Relaxed structures from a DFT study of a Si vacancy near the interface of Si3N4 on Si(001)

They can include metastable forms and reference structures, such as a clean host or a free molecule. Learned potentials proposed many of the starting structures, and made any amorphous part.

A periodic cell (H18N72Si162, charge -1, net moment 1 μB), relaxed in HSE06:
252
Lattice="11.5491 0 0 0 11.5491 0 0.5542 0.4135 28.1478" pbc="T T T"
H 7.239 2.548 0.034
N 6.897 3.515 0.082
N 11.444 5.005 0.135
Si 6.559 8.942 0.106
N 6.558 10.629 0.18
H 0.136 5.977 0.278
N 4.08 3.905 0.504
N 4.164 0.222 0.594
Si 9.72 0.439 0.814
Si 9.957 4.546 0.998
Si 9.71 8.457 0.982
Si 2.564 3.386 1.244
Si 5.675 3.803 1.265
Si 2.574 11.476 1.292
Si 2.813 7.688 1.384
Si 5.638 11.424 1.464
Si 5.187 7.894 1.676
Si 10.065 2.364 2.201
Si 2.143 5.604 2.365
Si 9.786 6.386 2.381
Si 5.897 5.829 2.53
Si 9.571 10.199 2.476
Si 6.038 1.92 2.647
Si 2.163 9.599 2.632
Si 2.476 1.7 2.891
Si 5.531 9.783 3.093
Si 8.132 2.199 3.683
Si 0.199 6.031 3.704
Si 11.6 9.87 3.729
Si 0.301 2.113 3.784
Si 7.888 6.081 3.774
Si 3.975 5.724 3.887
Si 7.743 9.905 3.944
Si 4.421 1.716 4.401
Si 3.617 9.928 4.477
Si 0.218 4.082 5.1
Si 7.963 4.108 5.099
Si 0.158 7.92 5.12
Si 0.178 0.186 5.164
Si 7.919 0.347 5.182
Si 3.898 7.725 5.232
Si 7.827 7.934 5.216
Si 4.102 3.888 5.31
Si 5.81 0.497 6.262
Si 2.228 11.576 6.332
Si 2.099 3.979 6.545
Si 9.856 4.07 6.496
Si 5.867 7.922 6.519
Si 9.79 7.881 6.517
Si 9.823 0.204 6.564
Si 6.054 4.142 6.554
Si 2.013 7.8 6.589
Si 5.816 9.975 7.691
Si 2.097 1.988 7.798
Si 5.973 2.209 7.882
Si 9.834 2.16 7.884
Si 2.046 5.89 7.928
Si 5.96 6.043 7.925
Si 9.809 5.971 7.902
Si 2.043 9.775 7.863
Si 9.772 9.8 7.899
Si 0.208 2.119 9.241
Si 4.002 2.161 9.198
Si 7.901 2.168 9.242
Si 4 5.979 9.247
Si 3.985 9.823 9.196
Si 7.761 9.849 9.156
Si 11.706 5.935 9.305
Si 7.876 5.998 9.27
Si 11.702 9.772 9.274
Si 4.006 0.209 10.528
Si 7.865 0.213 10.536
Si 11.71 0.185 10.572
Si 3.987 4.071 10.613
Si 7.86 4.089 10.648
Si 4.006 7.894 10.622
Si 7.82 7.914 10.626
Si 11.724 4.035 10.667
Si 11.717 7.846 10.683
Si 2.098 0.222 11.907
Si 5.932 0.238 11.873
Si 9.781 11.688 11.905
Si 2.105 4.09 12.043
Si 5.9 4.09 11.989
Si 9.791 4.071 12.017
Si 9.76 7.838 12.018
Si 5.901 7.859 12.039
Si 2.111 7.864 12.061
Si 9.789 2.072 13.222
Si 5.966 9.889 13.24
Si 2.135 2.118 13.313
Si 5.873 2.138 13.276
Si 9.784 9.783 13.31
Si 2.068 9.877 13.291
Si 5.872 5.929 13.502
Si 9.78 5.942 13.507
Si 2.131 5.951 13.541
Si 7.845 2.035 14.502
Si 4.038 10.031 14.545
Si 11.714 2.038 14.558
Si 7.854 9.756 14.647
Si 11.698 9.795 14.676
Si 4.015 2.196 14.758
Si 7.803 5.857 14.872
Si 11.744 5.944 14.925
Si 4.016 5.934 15.066
Si 4.109 8.224 15.945
Si 7.845 11.736 15.903
Si 11.639 11.739 15.991
Si 4.009 0.287 16.106
Si 7.862 3.753 16.06
Si 11.709 3.807 16.069
Si 7.768 7.878 16.116
Si 11.829 7.99 16.21
Si 3.992 3.807 16.542
H 9.609 9.809 17.126
Si 9.685 0.684 17.265
Si 9.796 3.161 17.271
Si 9.737 8.316 17.291
Si 5.895 8.531 17.44
Si 2.35 8.678 17.379
Si 6.026 11.711 17.373
Si 1.985 11.79 17.381
Si 6.171 3.218 17.642
Si 1.802 3.314 17.718
N 6.076 10.135 18.149
N 2.105 10.247 18.241
N 1.626 1.643 18.465
N 6.275 1.553 18.458
N 2.767 7.434 18.539
N 5.638 7.383 18.724
H 6.372 6.686 18.802
N 9.811 3.987 18.873
N 1.338 4.515 18.945
H 11.59 7.201 18.883
H 6.809 10.094 18.865
N 6.653 4.327 18.951
N 4.021 5.095 19.44
Si 4.172 6.831 19.407
N 11.145 9.878 19.427
Si 9.945 11.145 19.382
Si 1.36 7.337 19.534
Si 9.834 8.706 19.612
Si 8.233 4.058 19.676
Si 11.336 4.232 19.767
Si 1.258 10.147 19.781
Si 0.8 1.361 20.038
N 8.774 10.069 20.122
N 10.691 0.861 20.2
Si 6.42 1.691 20.221
Si 5.375 4.299 20.197
Si 2.474 4.891 20.267
H 10.072 1.636 20.405
N 1.646 8.732 20.547
N 7.833 2.617 20.619
N 5.115 2.704 20.719
N 0.519 2.913 20.666
N 1.743 6.331 20.812
N 1.615 11.532 20.798
H 4.019 10.243 20.897
N 9.316 7.756 20.991
H 6.158 8.687 21.037
N 8.406 5.039 21.092
N 4.153 7.164 21.187
N 10.958 5.046 21.281
N 6.006 0.564 21.516
Si 2.577 7.716 21.535
H 6.529 5.783 21.616
Si 8.378 9.218 21.606
N 5.783 5.104 21.67
Si 9.607 6.143 21.696
N 6.65 9.234 21.739
N 3.093 4.376 21.819
N 4.008 10.399 21.904
Si 8.324 3.577 22
Si 11.264 3.468 22.057
Si 4.902 1.788 22.175
Si 4.286 5.697 22.224
Si 2.665 11.472 22.236
Si 5.722 10.575 22.311
N 3.185 1.572 22.369
N 9.799 2.748 22.381
H 11.607 8.721 22.503
Si 2.518 3.103 22.844
H 11.032 11.555 22.844
N 11.314 7.932 23.066
N 2.412 8.063 23.125
N 0.838 3.037 23.235
N 8.99 9.536 23.238
N 9.281 6.413 23.426
N 8.023 3.798 23.71
N 5.453 2.008 23.837
Si 9.824 8.075 23.844
N 2.098 10.835 23.807
N 8.24 0.935 23.895
Si 9.13 2.402 23.915
N 4.229 5.926 23.936
N 10.9 11.518 23.852
Si 1.114 7.409 23.959
N 6.071 10.804 24.024
N 1.374 5.772 24.154
Si 9.238 11.066 24.215
H 4.427 7.912 24.276
Si 2.666 9.244 24.321
N 3.098 3.506 24.385
Si 6.603 0.861 24.476
Si 8.404 5.313 24.498
H 0.626 5.271 24.625
N 4.298 8.822 24.706
Si 2.847 5.173 24.784
Si 0.816 11.536 24.803
Si 12.022 2.738 24.869
N 7.05 6.273 24.916
Si 5.5 5.616 25.045
N 10.311 2.53 25.07
Si 4.475 2.766 25.09
N 1.401 8.436 25.331
Si 5.564 9.753 25.314
N 1.318 1.473 25.569
N 10.094 8.395 25.565
N 5.25 4.109 25.807
N 8.799 10.812 25.881
N 11.987 4.048 25.969
N 9.137 4.879 26.026
N 6.584 0.98 26.218
N 11.914 10.708 26.174
N 3.936 1.706 26.336
Si 10.328 3.714 26.275
N 6.971 8.817 26.313
Si 11.66 9.037 26.276
Si 8.803 9.201 26.379
N 2.843 5.278 26.526
Si 6.772 7.051 26.475
N 4.756 10.561 26.548
N 5.2 6.482 26.592
Si 5.048 0.612 27.033
Si 2.33 1.688 26.995
H 4.05 10.017 27.021
Si 4.468 5.016 27.108
Si 8.004 11.916 27.074
Si 1.462 4.525 27.236
H 10.236 3.219 27.646
Si 8.608 5.068 27.706
N 7.796 6.561 27.716
N 9.054 1.31 27.905
Si 12.008 11.059 27.86
N 2.11 3.137 28.033
N 11.592 9.238 28.036
N 2.05 11.862 28.049
H 8.377 7.299 28.103
H 3.01 8.29 28.095
N 8.831 8.974 28.081

A periodic cell (H18N72Si162, charge -2), relaxed in HSE06:
252
Lattice="11.5491 0 0 0 11.5491 0 0.5542 0.4135 28.1478" pbc="T T T"
H 7.237 2.506 0.085
N 6.88 3.468 0.132
N 11.416 4.99 0.127
Si 6.556 8.93 0.116
N 6.544 10.618 0.171
H 0.145 5.94 0.332
N 4.065 3.888 0.51
N 4.156 0.208 0.595
Si 9.71 0.432 0.823
Si 9.932 4.532 1.004
Si 9.709 8.449 0.987
Si 2.539 3.381 1.244
Si 5.644 3.74 1.313
Si 2.56 11.48 1.301
Si 2.82 7.687 1.374
Si 5.626 11.405 1.481
Si 5.197 7.836 1.644
Si 9.991 2.366 2.214
Si 2.141 5.608 2.363
Si 9.776 6.379 2.382
Si 5.889 5.784 2.537
Si 9.599 10.193 2.484
Si 2.221 9.597 2.651
Si 5.891 1.863 2.777
Si 2.418 1.718 2.883
Si 5.564 9.71 3.051
Si 8.049 2.179 3.695
Si 0.197 6.053 3.703
Si 0.099 9.905 3.733
Si 0.247 2.149 3.757
Si 7.879 6.065 3.781
Si 3.971 5.673 3.897
Si 7.762 9.892 3.935
Si 3.72 9.9 4.473
Si 4.16 1.542 4.62
Si 0.203 4.108 5.099
Si 7.938 4.093 5.108
Si 0.176 7.953 5.113
Si 0.209 0.244 5.162
Si 7.932 0.324 5.198
Si 3.929 7.696 5.204
Si 7.84 7.928 5.217
Si 4.053 3.83 5.323
Si 2.317 0.299 6.248
Si 5.842 0.418 6.298
Si 9.841 4.083 6.495
Si 5.881 7.91 6.523
Si 9.809 7.897 6.513
Si 9.85 0.216 6.557
Si 2.073 4.072 6.569
Si 6.023 4.112 6.551
Si 2.05 7.895 6.562
Si 5.877 9.955 7.721
Si 2.051 2.098 7.84
Si 2.131 9.934 7.756
Si 5.978 2.179 7.88
Si 9.827 2.175 7.887
Si 2.044 5.994 7.924
Si 5.964 6.026 7.917
Si 9.813 5.988 7.9
Si 9.808 9.818 7.898
Si 3.998 2.192 9.193
Si 7.896 2.182 9.248
Si 4.004 6.008 9.242
Si 0.23 9.834 9.216
Si 7.805 9.841 9.175
Si 4.013 9.856 9.179
Si 0.183 2.174 9.273
Si 7.88 6.005 9.268
Si 11.711 5.981 9.304
Si 4.016 0.236 10.519
Si 7.879 0.222 10.537
Si 11.721 0.215 10.566
Si 3.995 4.097 10.611
Si 4.016 7.926 10.611
Si 7.845 7.917 10.635
Si 7.872 4.103 10.654
Si 11.723 4.085 10.681
Si 11.743 7.906 10.656
Si 2.108 0.242 11.902
Si 5.941 0.259 11.869
Si 9.794 11.705 11.904
Si 2.114 4.112 12.043
Si 5.907 4.115 11.989
Si 9.796 4.101 12.03
Si 5.912 7.883 12.032
Si 9.789 7.863 12.011
Si 2.124 7.886 12.053
Si 9.801 2.091 13.221
Si 5.972 9.909 13.237
Si 2.142 2.135 13.311
Si 5.882 2.158 13.273
Si 9.79 9.802 13.311
Si 2.074 9.896 13.287
Si 2.14 5.972 13.539
Si 5.88 5.953 13.499
Si 9.797 5.971 13.512
Si 7.854 2.053 14.5
Si 4.043 10.044 14.543
Si 11.723 2.051 14.56
Si 7.858 9.772 14.646
Si 11.706 9.808 14.675
Si 4.023 2.21 14.757
Si 7.813 5.881 14.87
Si 11.755 5.956 14.93
Si 4.024 5.95 15.064
Si 4.113 8.238 15.946
Si 7.849 11.752 15.901
Si 11.645 11.75 15.991
Si 4.012 0.299 16.104
Si 7.868 3.77 16.059
Si 11.715 3.818 16.073
Si 7.769 7.895 16.118
Si 11.835 8.002 16.211
Si 3.996 3.819 16.541
H 9.614 9.82 17.137
Si 9.688 0.692 17.265
Si 9.799 3.172 17.272
Si 9.741 8.326 17.292
Si 5.897 8.543 17.443
Si 2.353 8.685 17.381
Si 6.028 11.722 17.371
Si 1.99 11.796 17.383
Si 6.174 3.23 17.642
Si 1.806 3.319 17.72
N 6.078 10.148 18.152
N 2.109 10.253 18.244
N 1.63 1.647 18.469
N 6.275 1.563 18.457
N 2.771 7.438 18.54
N 5.639 7.395 18.73
H 6.378 6.704 18.813
N 9.813 3.993 18.877
N 1.339 4.518 18.95
H 11.592 7.2 18.882
H 6.814 10.108 18.864
N 6.655 4.334 18.955
N 4.023 5.1 19.443
Si 4.174 6.836 19.412
N 11.147 9.877 19.428
Si 9.946 11.143 19.381
Si 1.363 7.338 19.533
Si 9.836 8.703 19.614
Si 8.234 4.06 19.68
Si 11.337 4.234 19.772
Si 1.259 10.149 19.782
Si 0.801 1.362 20.039
N 8.777 10.066 20.124
N 10.692 0.86 20.199
Si 6.418 1.693 20.221
Si 5.376 4.303 20.201
Si 2.475 4.895 20.269
H 10.073 1.635 20.403
N 1.647 8.733 20.546
N 7.833 2.616 20.618
N 5.115 2.707 20.721
N 0.516 2.912 20.667
N 1.742 6.334 20.812
N 1.613 11.533 20.8
H 4.019 10.256 20.891
N 9.314 7.751 20.992
H 6.163 8.698 21.019
N 8.406 5.036 21.098
N 4.151 7.164 21.191
N 10.958 5.045 21.286
N 6.002 0.563 21.512
Si 2.575 7.718 21.537
H 6.527 5.784 21.627
Si 8.378 9.214 21.609
N 5.78 5.105 21.675
Si 9.606 6.14 21.706
N 6.649 9.234 21.733
N 3.09 4.375 21.82
N 4.006 10.398 21.9
Si 8.322 3.572 22.002
Si 11.261 3.464 22.06
Si 4.901 1.786 22.177
Si 4.282 5.696 22.231
Si 2.664 11.47 22.24
Si 5.72 10.573 22.311
N 3.183 1.571 22.366
N 9.797 2.742 22.382
H 11.598 8.716 22.513
Si 2.515 3.101 22.847
H 11.025 11.547 22.841
N 11.307 7.92 23.066
N 2.405 8.061 23.126
N 0.835 3.033 23.235
N 8.988 9.525 23.238
N 9.277 6.401 23.437
N 8.016 3.786 23.709
N 5.449 2.002 23.837
N 2.095 10.831 23.807
N 10.895 11.508 23.849
N 8.234 0.925 23.89
Si 9.124 2.392 23.916
N 4.223 5.92 23.94
Si 9.819 8.064 23.852
Si 1.111 7.404 23.962
N 6.067 10.797 24.021
N 1.371 5.766 24.155
Si 9.233 11.057 24.218
H 4.423 7.903 24.273
Si 2.663 9.24 24.325
N 3.096 3.501 24.386
Si 6.598 0.853 24.48
Si 8.392 5.297 24.509
H 0.624 5.267 24.633
N 4.297 8.816 24.698
Si 2.842 5.167 24.792
Si 0.809 11.531 24.805
Si 12.014 2.733 24.87
N 7.04 6.261 24.918
N 10.305 2.518 25.069
Si 4.47 2.756 25.097
Si 5.492 5.607 25.054
N 1.396 8.434 25.33
Si 5.566 9.742 25.314
N 1.313 1.468 25.563
N 10.091 8.387 25.567
N 5.242 4.1 25.813
N 8.79 10.8 25.878
N 11.971 4.048 25.961
N 9.104 4.841 26.041
N 6.577 0.974 26.215
N 11.904 10.704 26.173
N 3.931 1.692 26.334
Si 10.316 3.697 26.284
N 6.97 8.802 26.298
Si 11.655 9.033 26.281
Si 8.795 9.19 26.383
N 2.834 5.273 26.53
Si 6.764 7.042 26.481
N 4.75 10.552 26.539
N 5.191 6.472 26.593
Si 5.043 0.599 27.041
Si 2.324 1.677 26.996
H 4.063 9.999 27.033
Si 4.46 5.006 27.121
Si 7.995 11.903 27.076
Si 1.447 4.516 27.234
H 10.249 3.2 27.654
Si 8.575 5.03 27.729
N 7.786 6.536 27.715
N 9.052 1.294 27.898
Si 12.003 11.056 27.864
N 2.096 3.127 28.017
N 11.588 9.232 28.034
N 2.046 11.848 28.041
H 8.364 7.264 28.12
H 3.016 8.27 28.081
N 8.828 8.962 28.082
